Relaxed crystal structures

ZrIrB (Pnma), relaxed in r2SCAN:
{"group": "Pnma", "cell": {"a": 6.148, "b": 3.694, "c": 7.259}, "sites": [["Zr", "4c", 0.0271, 0.25, 0.1824], ["Ir", "4c", 0.1581, 0.25, 0.5615], ["B", "4c", 0.2916, 0.25, 0.8796]]}
